Relaxed crystal structures

Li2SnTeO6 (Pnn2), relaxed in PBE:
{"group": "Pnn2", "cell": {"a": 5, "b": 5.272, "c": 8.656}, "sites": [["Li", "2a", 0, 0, 0], ["Li", "2b", 0, 0.5, 0.3766], ["Sn", "2a", 0, 0, 0.5902], ["Te", "2b", 0, 0.5, 0.7816], ["O", "4c", 0.2075, 0.1884, 0.7741], ["O", "4c", 0.2063, 0.662, 0.6127], ["O", "4c", 0.2662, 0.1618, 0.4341]]}

Li2PtO3 (C2/m), relaxed in PBE:
{"group": "C2/m", "cell": {"a": 5.257, "b": 9.096, "c": 5.131, "beta": 109.98}, "sites": [["Pt", "4g", 0, 0.1666, 0], ["Li", "2b", 0, 0.5, 0], ["Li", "2c", 0, 0, 0.5], ["Li", "4h", 0, 0.665, 0.5], ["O", "4i", 0.2301, 0, 0.2349], ["O", "8j", 0.2508, 0.326, 0.2317]]}

LiRhO2 (R-3m), relaxed in PBE:
{"group": "R-3m", "cell": {"a": 3.078, "c": 14.169}, "sites": [["Li", "3a", 0, 0, 0], ["Rh", "3b", 0, 0, 0.5], ["O", "6c", 0, 0, 0.2424]]}

LiCoO2 (R-3m), relaxed in PBE:
{"group": "R-3m", "cell": {"a": 2.849, "c": 14.02}, "sites": [["Li", "3a", 0, 0, 0], ["Co", "3b", 0, 0, 0.5], ["O", "6c", 0, 0, 0.239]]}

LiAuO2 (C2/m), relaxed in PBE:
{"group": "C2/m", "cell": {"a": 6.134, "b": 3.021, "c": 6.062, "beta": 122.61}, "sites": [["Au", "2a", 0, 0, 0], ["Li", "2d", 0, 0.5, 0.5], ["O", "4i", 0.6507, 0, 0.2672]]}

Li2PbO3 (C2/m), relaxed in PBE:
{"group": "C2/m", "cell": {"a": 5.55, "b": 9.599, "c": 5.404, "beta": 109.96}, "sites": [["Pb", "4g", 0, 0.1672, 0], ["Li", "2b", 0, 0.5, 0], ["Li", "2c", 0, 0, 0.5], ["Li", "4h", 0, 0.6549, 0.5], ["O", "4i", 0.2388, 0, 0.2503], ["O", "8j", 0.2522, 0.3299, 0.2435]]}
